Relaxed structures: amorphous Si57Ca17B14Mg12 oxide

A learned potential made each cell by melting and quenching, and DFT then relaxed it at 0 K.

A cell of the glass, with its volume free (B6Ca6Mg4O61Si21), relaxed in r2SCAN+rVV10:
98
Lattice="10.9842 0 0 0 10.9842 0 0 0 10.9842" pbc="T T T"
O 9.653 9.187 0.035
B 7.267 1.528 0.347
O 5.905 1.441 0.415
O 1.655 4.486 0.65
O 1.364 8.028 0.699
O 10.687 0.132 0.923
O 5.477 4.602 0.929
B 9.685 10.227 1.004
O 4.009 6.83 1.249
O 7.959 7.49 1.219
O 7.932 2.15 1.374
Mg 4.776 8.608 1.388
O 3.979 10.382 1.39
O 8.717 10.355 1.943
Si 4.533 5.521 1.956
Mg 9.478 1.257 2.063
Si 1.805 4.655 2.249
Si 0.948 7.624 2.187
Ca 5.875 2.632 2.26
O 10.313 7.444 2.328
B 4.794 10.681 2.409
O 3.417 4.437 2.475
Si 8.771 7.028 2.581
O 8.57 5.399 2.685
O 1.475 6.151 2.687
O 5.772 9.76 2.775
O 0.833 3.608 3.024
O 4.594 0.899 3.156
O 5.498 5.933 3.178
O 1.562 8.643 3.298
Mg 7.671 9.685 3.382
O 7.462 3.028 3.855
Si 8.246 4.403 3.938
O 8.217 7.816 3.867
O 10.233 1.741 3.975
Si 10.923 3.207 4.331
O 9.723 4.265 4.644
Si 1.591 9.575 4.616
O 0.203 10.413 4.587
O 2.973 10.446 4.635
Si 3.987 0.73 4.693
Si 5.664 5.407 4.709
O 8.47 10.844 4.781
O 5.075 3.969 4.931
O 7.32 5.356 4.924
Si 9.96 0.407 5.046
O 3.072 2.035 5.024
Mg 6.26 2.525 5.457
O 5.306 0.743 5.617
O 0.836 3.193 5.644
O 5.095 6.643 5.647
Ca 8.654 6.816 5.963
O 1.671 8.703 5.971
Si 2.225 2.632 6.248
O 10.217 0.904 6.536
Ca 6.937 10.469 6.734
O 1.593 6.229 6.768
O 2.894 3.906 7.008
O 10.473 7.671 7.047
O 8.384 8.725 6.965
O 7.136 2.921 7.062
Si 1.142 7.772 7.174
Si 5.269 6.555 7.252
B 9.669 8.825 7.337
O 2.002 1.502 7.352
O 6.51 5.549 7.423
Si 2.53 5.304 7.678
B 9.962 0.329 7.859
O 5.675 7.977 7.937
O 10.352 9.847 7.902
Si 7.111 4.133 8.032
O 3.923 6.084 8.029
O 8.529 0.399 8.09
O 8.607 4.717 8.45
O 1.653 8.15 8.631
O 6.332 0.073 8.823
O 10.838 0.917 8.859
Si 1.423 1.302 8.865
B 7.589 0.503 9.104
O 1.869 5.215 9.182
O 6.202 3.905 9.394
O 2.331 0.226 9.606
Si 5.956 7.99 9.563
O 1.543 2.72 9.668
Si 9.147 5.189 9.906
O 7.424 8.561 9.872
O 9.396 6.799 9.999
O 5.95 6.426 10.078
Ca 0.693 9.754 10.118
Ca 4.513 0.14 10.222
Si 1.103 4.148 10.168
O 10.504 4.403 10.205
O 8.029 1.039 10.288
Ca 2.842 7.19 10.256
O 4.774 8.716 10.348
Si 6.39 4.956 10.61
Si 8.614 7.988 10.798
O 7.965 4.891 10.982

A cell of the glass, with its volume free (B4Ca7Mg5O62Si22), relaxed in r2SCAN+rVV10:
100
Lattice="10.9331 0 0 0 10.9331 0 0 0 10.9331" pbc="T T T"
O 5.112 9.584 0.089
O 1.453 2.581 0.219
Ca 10.798 0.858 0.405
Si 8.953 9.041 0.494
Ca 3.582 2.948 0.644
Si 6.293 10.558 0.621
Mg 5.383 5.924 0.708
O 0.284 6.251 0.869
O 7.587 9.706 0.975
O 3.455 0.753 1.449
O 8.981 2 1.365
O 9.87 8.956 1.842
O 9.83 4.324 1.869
O 4.739 4.551 1.911
O 6.11 7.238 1.886
O 5.873 0.411 1.963
O 1.139 0.252 2.171
B 2.462 0.298 2.297
Si 10.717 5.618 2.288
Si 8.953 3.101 2.518
O 7.528 3.841 2.843
Si 4.591 0.782 2.905
O 4.206 2.397 3.131
O 9.805 6.687 3.102
Si 9.44 8.256 3.23
O 0.906 5.123 3.305
Si 4.483 3.98 3.36
Si 6.529 7.574 3.363
O 3.175 0.021 3.52
O 7.888 8.498 3.535
O 9.492 2.51 3.95
Ca 0.203 0.881 4.138
O 3.233 4.616 4.149
Si 7.12 4.641 4.218
O 7.043 6.233 4.182
O 5.349 8.309 4.228
O 5.428 0.671 4.406
O 10.318 8.983 4.428
O 1.449 2.753 4.507
O 5.598 4.173 4.54
Si 1.644 4.347 4.551
B 6.595 0.739 5.101
O 7.232 1.948 5.323
Ca 3.181 1.454 5.384
O 8.193 4.219 5.354
Si 8.788 2.545 5.502
Si 4.721 8.308 5.722
O 7.129 10.537 5.707
O 9.431 0.817 5.821
O 3.468 7.343 5.911
O 1.524 5.072 5.984
Si 10.487 8.545 5.988
O 1.188 0.553 6.113
O 4.31 9.831 6.232
Ca 3.997 5.142 6.335
O 10.628 7.016 6.313
Si 8.468 10.712 6.618
O 9.753 3.039 6.724
O 6.004 7.867 6.692
O 0.942 9.142 6.676
O 3.894 3.003 6.945
O 9.294 9.301 6.869
Ca 9.548 5.233 6.975
Mg 1.777 6.855 6.95
B 0.959 10.534 7.026
Mg 10.892 1.749 7.612
O 5.782 5.426 7.709
Si 4.305 10.435 7.727
O 3.198 0.673 7.752
Si 6.332 6.903 7.934
O 5.68 0.246 8.079
O 8.182 0.385 8.103
Si 3.312 2.252 8.23
O 7.952 6.699 8.319
O 0.451 10.83 8.252
O 1.714 2.633 8.45
O 3.028 6.22 8.395
Si 6.859 1.052 8.834
O 6.979 2.654 8.812
O 3.854 9.293 8.767
Mg 10.646 9.136 8.884
Mg 5.509 3.987 9.009
O 0.31 7.343 9.266
O 5.911 7.72 9.303
O 4.229 2.453 9.512
O 10.367 2.52 9.513
B 3.578 6.118 9.603
O 1.012 4.792 9.717
Si 0.897 3.177 9.791
O 9.533 5.399 9.841
Si 8.152 6.311 9.934
Si 4.62 8.496 9.948
O 4.234 5.048 10.163
Si 0.121 6.061 10.185
O 6.771 0.683 10.415
O 9.794 9.917 10.397
Ca 8.454 3.292 10.451
O 7.037 5.284 10.479
O 3.711 7.285 10.517
O 8.578 7.576 10.822

A cell of the glass, with its volume free (B6Ca6Mg4O61Si21), relaxed in r2SCAN+rVV10:
98
Lattice="10.8814 0 0 0 10.8814 0 0 0 10.8814" pbc="T T T"
O 0.798 5.629 0.142
Mg 2.671 9.743 0.081
O 7.634 7.671 0.511
O 1.769 8.15 0.542
Si 1.975 6.607 0.615
Ca 6.364 2.886 0.699
Si 3.102 2.762 1.046
Ca 9.637 4.053 0.982
O 4.091 4.134 1.067
O 4.404 1.747 1.321
O 4.993 6.603 1.299
O 0.085 9.928 1.281
Si 6.859 10.447 1.521
B 4.199 0.415 1.663
O 2.952 10.808 1.663
O 7.755 0.861 1.941
O 5.303 10.538 1.878
Si 4.065 5.469 2.041
O 2.555 6.05 2.054
Si 8.038 7.786 2.061
O 2.032 2.833 2.224
O 7.734 3.645 2.203
O 9.632 8.013 2.343
O 7.323 9.187 2.415
O 10.224 2.116 2.511
Si 10.454 9.347 2.693
O 7.75 6.45 2.902
Si 9.029 1.16 2.963
O 10.062 4.955 3.235
O 9.606 10.561 3.348
Mg 0.518 3.468 3.441
Ca 1.798 0.734 3.483
O 4.542 5.107 3.528
Si 7.39 3.275 3.715
O 0.817 9.024 3.709
O 5.772 3.072 3.837
Si 8.76 5.633 3.92
O 8.174 1.887 4.209
B 4.916 4.042 4.31
O 3.881 0.732 4.39
O 7.82 4.508 4.668
O 1.34 2.438 4.89
O 9.123 6.703 5.117
Si 1.297 8.362 5.145
B 4.787 0.964 5.224
O 2.905 8.368 5.205
O 0.785 6.84 5.443
O 4.457 3.907 5.573
O 10.265 0.313 5.856
O 5.665 1.177 6.122
Si 10.299 6.307 6.141
O 5.393 8.223 6.111
O 7.348 9.568 6.184
O 0.746 9.278 6.343
Ca 8.115 0.673 6.389
O 10.199 4.717 6.395
Si 3.87 7.844 6.412
Si 1.601 2.59 6.456
O 3.661 6.261 6.544
B 10.542 10.128 6.536
O 2.068 4.183 6.697
B 6.246 9.151 6.726
Si 3.642 4.675 6.757
O 2.623 1.653 7.296
O 0.228 2.433 7.346
O 10.138 7.01 7.633
O 9.689 9.71 7.615
Si 10.15 3.692 7.674
O 3.435 8.539 7.836
O 8.644 3.073 7.86
O 5.789 9.657 8.008
Ca 4.778 1.968 8.101
O 4.128 4.173 8.181
Si 9.478 8.332 8.369
O 7.909 0.779 8.842
O 7.991 7.88 8.815
Si 4.417 9.421 8.809
O 10.8 4.421 8.93
Mg 2.071 0.999 9.077
Si 7.909 2.433 9.19
O 6.365 2.815 9.34
Ca 2.182 4.41 9.32
O 3.732 10.775 9.362
Mg 10.408 6.143 9.663
O 5.99 6.428 9.759
O 10.389 8.277 9.784
O 1.077 10.469 9.883
Si 7.563 6.823 10.017
B 8.04 10.863 9.972
O 8.61 5.635 10.18
O 3.236 6.26 10.349
O 4.509 8.553 10.25
O 9.259 10.429 10.348
O 2.554 2.487 10.418
O 8.614 2.617 10.594
Si 4.71 6.956 10.598
Si 10.711 9.752 10.56
O 6.948 10.54 10.758

A cell of the glass, with its volume free (B6Ca6Mg5O64Si22), relaxed in r2SCAN+rVV10:
103
Lattice="11.1477 0 0 0 11.1477 0 0 0 11.1477" pbc="T T T"
O 5.753 10.646 0.016
O 3.536 0.994 0.166
O 8.471 8.042 0.189
O 4.922 8.127 0.341
Si 2.049 1.597 0.389
Ca 0.48 9.243 0.443
Ca 8.296 10.418 0.516
Mg 9.484 3.389 0.559
O 7.576 3.674 0.607
O 9.813 1.487 0.716
O 10.412 5.136 0.662
O 3.449 5.37 0.656
O 6.34 5.985 0.956
Si 5.426 9.477 1.119
O 2.394 2.958 1.248
O 1.147 0.593 1.38
O 5.076 3.549 1.373
Si 6.451 4.407 1.464
Si 3.533 4.027 1.564
Si 10.706 0.667 1.83
O 6.819 9.232 1.855
O 10.138 10.319 1.857
Mg 7.839 7.525 2.15
O 4.207 9.985 2.063
Si 10.789 5.594 2.224
O 1.164 6.165 2.313
O 9.63 6.552 2.759
O 10.798 4.06 2.867
O 3.316 4.6 3.048
O 6.847 4.631 3.005
O 10.592 1.483 3.24
Si 2.41 5.903 3.336
O 3.413 7.189 3.362
O 5.675 0.441 3.522
Si 4.353 10.639 3.525
Si 0.094 2.833 3.849
O 3.067 0.398 3.883
O 7.232 2.187 3.86
O 7.176 7.407 4.006
O 1.674 2.615 4.067
B 6.644 1.001 4.277
Si 7.09 3.75 4.316
O 4.414 9.423 4.585
O 1.704 5.568 4.753
Si 3.94 7.89 4.75
Si 2.513 1.52 4.908
O 8.471 4.449 4.913
Ca 9.188 6.845 5.058
B 6.59 7.136 5.192
O 10.649 3.084 5.327
O 5.884 3.848 5.377
O 5.168 7.074 5.421
O 7.024 0.424 5.471
O 3.793 2.188 5.638
O 2.587 7.85 5.641
O 0.066 7.521 5.671
O 1.46 0.724 5.916
Si 1.409 6.683 5.907
Si 9.338 3.629 6.047
O 7.322 6.811 6.293
O 8.302 2.497 6.428
Si 4.897 3.066 6.449
Ca 1.094 9.449 6.611
Si 7.277 1.323 6.801
O 5.883 1.992 7.23
O 9.732 4.532 7.312
O 1.637 6.03 7.325
O 9.851 10.174 7.277
O 4.331 4.196 7.407
Si 1.091 1.29 7.462
B 9.527 0.306 7.606
O 1.588 2.747 7.558
O 10.536 1.253 7.748
Ca 5.908 5.95 7.753
O 8.186 0.567 7.918
Mg 2.424 4.371 7.9
O 2.892 8.966 7.941
O 1.596 0.017 8.325
O 0.131 8.525 8.489
O 7.492 4.606 8.749
Si 9.107 4.518 8.836
Si 9.966 9.333 8.753
O 8.602 8.473 8.963
Si 2.777 10.153 9.003
O 4.15 11.04 9.078
Ca 1.808 7.346 9.198
O 9.864 5.742 9.591
O 9.322 3.112 9.691
O 2.474 5.1 9.67
O 6.813 7.247 9.783
Mg 10.488 1.384 9.917
Mg 7.135 3.063 9.91
O 4.671 5.999 9.916
O 10.004 10.495 9.924
O 5.803 1.807 10.037
B 8.034 7.898 10.074
O 1.118 1.922 10.304
Si 4.814 0.63 10.366
B 3.477 5.412 10.436
O 2.245 9.549 10.392
B 10.57 6.076 10.733
Si 5.681 6.855 10.885
O 0.204 7.121 10.91

A cell of the glass, with its volume free (B4Ca7Mg5O62Si22), relaxed in r2SCAN+rVV10:
100
Lattice="10.9603 0 0 0 10.9603 0 0 0 10.9603" pbc="T T T"
O 9.801 10.545 0.358
O 5.151 0.974 0.491
O 7.382 3.504 0.665
O 3.34 6.761 0.668
O 5.216 9.346 0.693
Si 6.481 8.32 0.803
Si 8.837 2.657 0.864
O 10.054 3.726 0.853
O 4.744 3.974 0.871
O 1.372 9.123 1.018
Si 0.629 7.706 1.136
O 9.986 7.963 1.221
O 7.735 9.156 1.314
Si 1.768 10.671 1.358
Si 9.328 9.45 1.465
O 2.579 2.595 1.605
O 6.097 7.01 1.601
Si 4.94 10.731 1.594
O 3.332 10.582 1.797
Ca 8.253 5.913 1.922
O 8.687 1.654 2.1
Si 3.829 3.466 2.134
Ca 0.91 4.079 2.419
Mg 4.249 6.636 2.413
O 0.992 6.837 2.504
O 0.97 0.254 2.601
O 5.956 10.878 2.803
O 3.198 4.816 2.876
O 9.543 9.95 2.934
Mg 10.126 0.86 3.331
O 4.877 2.944 3.266
O 8.235 4.22 3.347
O 2.916 8.041 3.341
Ca 6.928 2.078 3.403
B 1.858 7.255 3.554
O 7.804 7.289 3.722
O 10.526 2.833 3.841
Mg 2.181 10.078 3.853
Ca 7.626 9.649 3.974
O 5.31 6.108 4.096
O 3.431 0.431 4.339
Si 9.339 3.773 4.427
Mg 4.432 4.443 4.456
Si 6.651 6.769 4.687
O 8.754 0.547 4.928
O 1.506 6.835 4.858
O 0.779 9.412 4.986
O 10.101 5.058 5.11
O 6.194 8.188 5.447
O 8.44 2.99 5.596
Si 4.017 0.436 5.771
Si 0.784 8.058 5.753
O 7.168 5.774 5.874
O 5.432 10.577 5.967
O 3.484 4.102 6.076
Si 8.874 1.53 6.196
O 10.387 7.381 6.322
O 4.199 1.899 6.446
B 3.177 2.84 6.461
Si 10.254 5.748 6.563
Si 5.787 9.148 6.648
O 2.995 10.533 6.735
O 1.902 2.496 6.842
O 10.322 1.729 6.918
Ca 2.501 5.785 7.092
B 7.662 5.908 7.122
O 1.869 8.118 7.066
O 7.798 1.092 7.347
O 0.458 5.243 7.522
O 8.911 5.454 7.458
O 4.49 8.526 7.498
Si 2.968 9.185 7.545
O 7.071 9.448 7.573
Si 0.699 1.949 7.793
O 6.948 6.522 8.103
O 1.111 0.425 8.317
Si 7.326 10.874 8.326
O 5.87 0.252 8.984
O 0.615 2.787 9.156
O 2.964 6.265 9.162
O 2.798 9.587 9.156
Si 2.244 0.162 9.401
O 3.473 1.259 9.405
O 8.431 10.558 9.448
O 5.645 2.799 9.675
Ca 10.53 4.839 9.721
Si 7.25 6.398 9.711
Si 5.057 1.317 9.876
Ca 4.35 7.834 9.935
O 6.089 5.33 10.141
O 6.668 7.88 10.184
B 9.06 0.323 10.424
O 8.625 6.027 10.385
O 8.921 1.678 10.473
Si 2.333 6.004 10.628
Mg 1.805 2.653 10.744
Si 6.001 3.884 10.846
O 0.858 6.836 10.754
O 1.625 0.489 10.877
O 1.76 4.548 10.934

A cell of the glass, with its volume free (B6Ca6Mg4O61Si21), relaxed in r2SCAN+rVV10:
98
Lattice="10.8064 0 0 0 10.8064 0 0 0 10.8064" pbc="T T T"
Mg 6.904 6.361 0.035
B 5.819 2.236 0.219
O 3.874 5.17 0.241
Ca 10.691 1.747 0.291
O 0.743 3.857 0.346
Si 10.131 4.547 0.52
O 10.26 6.167 0.586
O 2.026 1.404 0.841
O 5.573 3.333 0.97
O 3.96 7.696 1.069
Si 8.211 8.657 1.346
O 7.569 5.286 1.439
O 5.059 10.257 1.401
O 8.064 10.277 1.378
Si 4.378 4.292 1.526
O 1.42 7.632 1.537
O 9.383 3.798 1.765
Si 10.734 7.134 1.803
O 9.726 8.388 1.896
O 3.106 3.519 2.11
B 8.505 0.426 2.233
O 9.883 0.729 2.24
Si 2.516 2.006 2.231
B 8.109 4.321 2.151
Si 2.836 8.05 2.172
O 7.15 8.001 2.403
O 2.788 9.618 2.484
O 4.952 5.327 2.61
Si 4.196 10.44 2.805
O 3.734 1.191 2.912
O 7.642 1.123 2.996
O 1.204 2.012 3.215
O 10.737 6.332 3.203
O 7.594 3.735 3.307
O 3.262 7.21 3.496
Si 10.696 1.208 3.629
Si 4.482 6.214 3.875
Si 7.977 2.35 4.042
Si 7.21 7.628 3.973
O 4.79 9.921 4.164
O 8.407 6.583 4.34
O 9.617 2.182 4.368
O 5.799 6.977 4.472
O 0.14 10.666 4.451
Si 10.002 6.71 4.592
O 7.61 8.965 4.787
O 3.867 5.258 4.998
O 10.45 8.169 5.125
O 7.358 2.112 5.472
O 10.479 5.594 5.663
Si 0.017 9.649 5.724
Ca 3.806 10.027 6.102
O 3.029 3.202 6.326
Si 3.984 4.495 6.407
Si 7.904 9.234 6.355
O 9.329 10.114 6.437
O 0.721 1.791 6.633
O 1.322 9.681 6.623
Ca 9.371 1.777 6.73
O 6.57 10.057 6.83
O 5.496 4.401 6.898
Mg 6.58 2.884 7.026
O 5.078 1.088 7.13
Si 0.317 5.664 7.126
O 3.623 7.894 7.161
B 6.212 0.468 7.318
Si 1.747 2.787 7.269
B 2.844 6.822 7.319
O 1.424 6.857 7.25
O 7.887 7.924 7.267
O 3.382 5.543 7.54
O 8.377 3.684 7.579
O 0.946 4.254 7.575
Ca 5.865 6.679 7.653
O 7.259 1.153 8.096
O 9.937 5.925 8.229
Si 8.734 4.787 8.66
O 2.322 2.494 8.752
Ca 1.727 8.856 8.767
Mg 8.813 7.625 8.974
O 7.594 5.84 9.061
O 10.177 9.001 9.12
B 10.263 10.289 9.454
O 0.642 0.129 9.623
Ca 2.143 4.598 9.644
O 9.093 0.341 9.726
Si 7.491 0.647 9.663
O 2.561 6.923 9.702
O 5.32 6.939 9.811
O 3.616 10.107 9.799
Mg 2.521 0.952 9.859
O 6.371 10.296 9.888
O 9.317 4.054 9.988
Si 3.913 6.79 10.537
O 4.785 1.445 10.572
Si 4.913 10.569 10.625
O 7.128 1.899 10.671
O 7.965 8.008 10.727
